Relaxed structures from a DFT study of an adlayer of atomic Cl on Si-terminated NiSi2(111)

They can include metastable forms and reference structures, such as a clean host or a free molecule. Learned potentials proposed many of the starting structures, and made any amorphous part.

A slab (Cl15Ni36Si72), relaxed in rev-vdW-DF2 with the first 54 atoms held:
123
Lattice="11.5344 0 0 -5.7672 9.9891 0 0 0 27.5" pbc="T T F"
Si 0 2.22 6
Si 3.845 2.22 6
Si 7.69 2.22 6
Si -1.922 5.55 6
Si 1.922 5.55 6
Si 5.767 5.55 6
Si -3.845 8.879 6
Si 0 8.879 6
Si 3.845 8.879 6
Ni 1.922 1.11 6.785
Ni 5.767 1.11 6.785
Ni 9.612 1.11 6.785
Ni 0 4.44 6.785
Ni 3.845 4.44 6.785
Ni 7.69 4.44 6.785
Ni -1.922 7.769 6.785
Ni 1.922 7.769 6.785
Ni 5.767 7.769 6.785
Si 0 0 7.57
Si 3.845 0 7.57
Si 7.69 0 7.57
Si -1.922 3.33 7.57
Si 1.922 3.33 7.57
Si 5.767 3.33 7.57
Si -3.845 6.659 7.57
Si 0 6.659 7.57
Si 3.845 6.659 7.57
Si 1.922 1.11 9.139
Si 5.767 1.11 9.139
Si 9.612 1.11 9.139
Si 0 4.44 9.139
Si 3.845 4.44 9.139
Si 7.69 4.44 9.139
Si -1.922 7.769 9.139
Si 1.922 7.769 9.139
Si 5.767 7.769 9.139
Ni 0 0 9.924
Ni 3.845 0 9.924
Ni 7.69 0 9.924
Ni -1.922 3.33 9.924
Ni 1.922 3.33 9.924
Ni 5.767 3.33 9.924
Ni -3.845 6.659 9.924
Ni 0 6.659 9.924
Ni 3.845 6.659 9.924
Si 0 2.22 10.709
Si 3.845 2.22 10.709
Si 7.69 2.22 10.709
Si -1.922 5.55 10.709
Si 1.922 5.55 10.709
Si 5.767 5.55 10.709
Si -3.845 8.879 10.709
Si 0 8.879 10.709
Si 3.845 8.879 10.709
Si 3.882 0.002 12.263
Si -1.905 3.307 12.274
Si 1.971 3.32 12.282
Si 5.816 3.272 12.271
Si -3.827 6.637 12.287
Si 0.008 6.649 12.271
Si 3.868 6.636 12.283
Si -5.731 9.978 12.284
Si 1.929 9.959 12.255
Ni 0.041 2.216 13.029
Ni 3.851 8.877 13.039
Ni 7.735 2.145 13.08
Ni 3.913 2.213 13.079
Ni -1.914 5.535 13.057
Ni 5.782 5.47 13.06
Ni 1.942 5.554 13.064
Ni -3.772 8.874 13.06
Ni 0.002 8.873 13.062
Si 5.811 7.732 13.707
Si 1.997 1.106 13.893
Si 9.68 1.112 13.942
Si 7.691 4.343 13.897
Si 0.015 4.424 13.924
Si 1.907 7.812 13.934
Si 5.801 1.07 14.043
Si 3.823 4.424 13.961
Si -1.864 7.725 13.989
Si 0.115 2.202 15.358
Si -1.991 5.39 15.392
Si 5.698 5.435 15.448
Si 1.815 5.659 15.406
Si -3.751 8.827 15.445
Si 3.921 8.873 15.371
Si 7.781 2.059 15.484
Si 3.845 2.303 15.459
Si -0.036 8.832 15.464
Ni 5.806 7.713 15.909
Ni 1.979 1.005 16.188
Ni 7.546 4.324 16.181
Ni 2.074 7.891 16.248
Ni 9.801 1.046 16.302
Ni -0.037 4.385 16.276
Ni 3.626 4.562 16.302
Ni -1.969 7.493 16.32
Ni 5.656 1.127 16.371
Si 7.489 6.577 16.895
Si 3.99 6.779 16.893
Si 5.892 9.747 16.931
Si 3.79 0.554 17.567
Si -1.154 2.785 17.639
Si 6.172 3.047 17.553
Si 1.71 4.213 17.622
Si -0.632 6.081 17.638
Si 2.816 9.796 17.679
Cl 8.759 4.119 18.039
Cl 1.624 2.123 18.118
Cl 6.561 0.237 18.209
Cl 1.11 7.255 18.185
Cl 4.457 4.02 18.307
Cl -2.018 8.54 18.305
Cl 7.218 6.434 18.962
Cl 4.132 6.916 18.956
Cl -5.253 9.495 18.969
Cl 3.935 1.132 19.632
Cl 6.756 2.83 19.619
Cl -0.902 2.55 19.71
Cl 1.834 4.637 19.677
Cl -1.103 5.958 19.694
Cl 3.193 9.706 19.737
